Relaxed structures: Pnnm PtGe2(010) on R-3m Ge4As2Te7(0001)

5 cells of PtGe2(010) on 6 of Ge4As2Te7(0001), with [10-2] along [1-210]; the film is strained by +4.9% and +0.4% in the plane and −2.0% along its normal. The learned potential PET-MAD placed the film on the substrate, for up to three pairs of terminations. DFT then relaxed up to 6 Å on each side of the interface, with the rest of the substrate held and the rest of the film rigid, and the same atoms of each slab alone.

The interface (12 As, 64 Ge, 20 Pt and 42 Te atoms), relaxed in r2SCAN+rVV10:
138
Lattice="-8.2846 0 0 2.0711 -10.762 0 0 0 48" pbc="T T F"
Te -4.141 -7.174 7.37
Te 0.001 -7.174 7.37
Te -6.212 -3.586 7.37
Te -2.07 -3.586 7.37
Te -8.283 0.001 7.37
Te -4.141 0.001 7.37
As -6.213 -8.37 8.907
As -2.07 -8.37 8.907
As -4.141 -4.783 8.907
As 0.001 -4.783 8.907
As -6.213 -1.196 8.907
As -2.07 -1.196 8.907
Te -4.138 -9.564 10.742
Te 0.004 -9.564 10.742
Te -6.209 -5.977 10.742
Te -2.067 -5.977 10.742
Te -4.138 -2.39 10.742
Te 0.004 -2.39 10.742
Ge -4.142 -7.175 12.407
Ge 0 -7.175 12.407
Ge -6.213 -3.587 12.407
Ge -2.071 -3.587 12.407
Ge -4.142 0 12.407
Ge 0 0 12.407
Te -6.213 -8.37 14.203
Te -2.071 -8.37 14.203
Te -4.142 -4.783 14.203
Te 0 -4.783 14.203
Te -6.213 -1.196 14.203
Te -2.071 -1.196 14.203
Ge -4.142 -9.566 15.916
Ge 0 -9.566 15.916
Ge -6.213 -5.979 15.916
Ge -2.071 -5.979 15.916
Ge -4.142 -2.392 15.916
Ge 0 -2.392 15.916
Te -4.142 -7.175 17.676
Te 0 -7.175 17.676
Te -6.213 -3.587 17.676
Te -2.071 -3.587 17.676
Te -4.142 0 17.676
Te 0 0 17.676
Ge -6.213 -8.37 19.437
Ge -2.071 -8.37 19.437
Ge -4.142 -4.783 19.437
Ge 0 -4.783 19.437
Ge -6.213 -1.196 19.437
Ge -2.071 -1.196 19.437
Te -4.142 -9.566 21.15
Te 0 -9.566 21.15
Te -6.213 -5.979 21.15
Te -2.071 -5.979 21.15
Te -4.142 -2.392 21.15
Te 0 -2.392 21.15
Ge -4.142 -7.175 22.945
Ge 0 -7.175 22.945
Ge -6.213 -3.587 22.945
Ge -2.071 -3.587 22.945
Ge -4.142 0 22.945
Ge 0 0 22.945
Te -6.214 -8.371 24.621
Te -2.082 -8.402 24.643
Te -4.158 -4.812 24.646
Te -6.188 -1.206 24.586
Te -2.063 -1.222 24.595
Te -0.047 -4.76 24.679
As -4.281 -9.474 26.273
As -4.063 -2.326 26.348
As -6.136 -5.809 26.375
As -0.078 -2.437 26.497
As -1.935 -6.13 26.573
As -0.031 -9.536 26.728
Te -4.196 -7.239 27.991
Te -6.17 -3.589 27.99
Te -4.171 -0.078 27.956
Te -2.03 -3.595 28.051
Te 2.036 -10.705 28.151
Te -0.113 -7.312 28.329
Ge -3.301 -8.601 30.342
Ge -7.419 -4.456 30.345
Ge -1.047 -10.735 30.532
Ge -5.391 -6.567 30.538
Ge -1.069 -2.447 30.474
Pt -0.675 -0.065 30.909
Pt -0.945 -8.26 30.964
Pt -5.024 -4.144 31.126
Pt -3.017 -6.191 31.196
Pt -6.918 -2.08 31.152
Ge -4.576 -10.315 31.713
Ge 1.485 -8.302 31.721
Ge -4.555 -1.641 31.731
Ge -0.576 -5.943 31.803
Ge -2.621 -3.799 31.82
Ge -1.474 -9.121 33.281
Ge -1.439 -0.55 33.279
Ge -3.59 -7.031 33.423
Ge -5.658 -4.896 33.398
Ge -7.709 -2.732 33.405
Pt -3.878 -9.498 34
Pt -6.008 -7.38 34
Pt 0.218 -5.183 34.043
Pt -1.861 -2.985 34.042
Pt -3.864 -0.823 33.993
Ge -6.288 -9.818 34.777
Ge -0.107 -7.642 34.79
Ge -2.177 -5.454 34.808
Ge -4.247 -3.316 34.796
Ge -6.269 -1.181 34.787
Ge -3.189 -8.695 36.316
Ge -5.261 -6.542 36.316
Ge -7.332 -4.39 36.316
Ge -1.118 -2.238 36.316
Ge -3.189 -0.085 36.316
Pt 1.274 -10.554 37.092
Pt -0.797 -8.402 37.092
Pt -2.868 -6.249 37.092
Pt -4.939 -4.097 37.092
Pt -7.011 -1.945 37.092
Ge -4.587 -10.243 37.76
Ge -6.658 -8.09 37.76
Ge -0.444 -5.938 37.76
Ge -2.515 -3.786 37.76
Ge -4.587 -1.633 37.76
Ge -1.532 -9.213 39.391
Ge -3.604 -7.06 39.391
Ge -5.675 -4.908 39.391
Ge -7.746 -2.755 39.391
Ge -1.532 -0.603 39.391
Pt -3.937 -9.508 40.03
Pt -6.008 -7.356 40.03
Pt 0.206 -5.204 40.03
Pt -1.865 -3.051 40.03
Pt -3.937 -0.899 40.03
Ge -6.311 -9.735 40.663
Ge -0.098 -7.583 40.663
Ge -2.169 -5.43 40.663
Ge -4.24 -3.278 40.663
Ge -6.311 -1.125 40.663

The strained slab of Pnnm PtGe2(010) alone (40 Ge and 20 Pt atoms), relaxed in r2SCAN+rVV10:
60
Lattice="-8.2846 0 0 2.0711 -10.762 0 0 0 24" pbc="T T F"
Ge -1.164 -10.724 6.762
Ge -5.248 -6.528 6.82
Ge -7.204 -4.494 6.854
Ge -3.327 -8.716 7.449
Ge -0.937 -2.03 7.405
Pt -0.939 -8.363 7.732
Pt -2.905 -6.249 7.743
Pt -4.844 -4.24 7.723
Pt -6.795 -2.257 7.733
Pt 1.03 -10.334 7.774
Ge -4.816 -10.503 8.293
Ge -6.7 -7.993 8.274
Ge -0.443 -5.952 8.278
Ge -2.491 -3.782 8.272
Ge -4.494 -1.612 8.254
Ge -5.645 -4.904 9.927
Ge -1.511 -9.222 9.964
Ge -3.628 -7.031 9.989
Ge -7.682 -2.755 9.967
Ge -1.525 -0.537 9.974
Pt -3.93 -9.496 10.534
Pt -6.039 -7.33 10.633
Pt 0.217 -5.176 10.603
Pt -1.817 -3 10.574
Pt -3.917 -0.917 10.635
Ge -6.313 -9.787 11.385
Ge -0.139 -7.645 11.384
Ge -2.175 -5.488 11.374
Ge -4.237 -3.365 11.37
Ge -6.314 -1.187 11.38
Ge -3.207 -8.712 12.903
Ge -5.278 -6.56 12.903
Ge -7.349 -4.407 12.903
Ge -1.135 -2.255 12.903
Ge -3.207 -0.103 12.903
Pt 1.257 -10.572 13.679
Pt -0.814 -8.419 13.679
Pt -2.885 -6.267 13.679
Pt -4.956 -4.114 13.679
Pt -7.027 -1.962 13.679
Ge -4.604 -10.26 14.347
Ge -6.675 -8.108 14.347
Ge -0.461 -5.955 14.347
Ge -2.533 -3.803 14.347
Ge -4.604 -1.651 14.347
Ge -1.549 -9.23 15.979
Ge -3.621 -7.078 15.979
Ge -5.692 -4.925 15.979
Ge 0.522 -2.773 15.979
Ge -1.549 -0.62 15.979
Pt -3.954 -9.526 16.618
Pt -6.025 -7.373 16.618
Pt 0.189 -5.221 16.618
Pt -1.882 -3.068 16.618
Pt -3.954 -0.916 16.618
Ge -6.328 -9.752 17.25
Ge -0.115 -7.6 17.25
Ge -2.186 -5.448 17.25
Ge -4.257 -3.295 17.25
Ge -6.328 -1.143 17.25
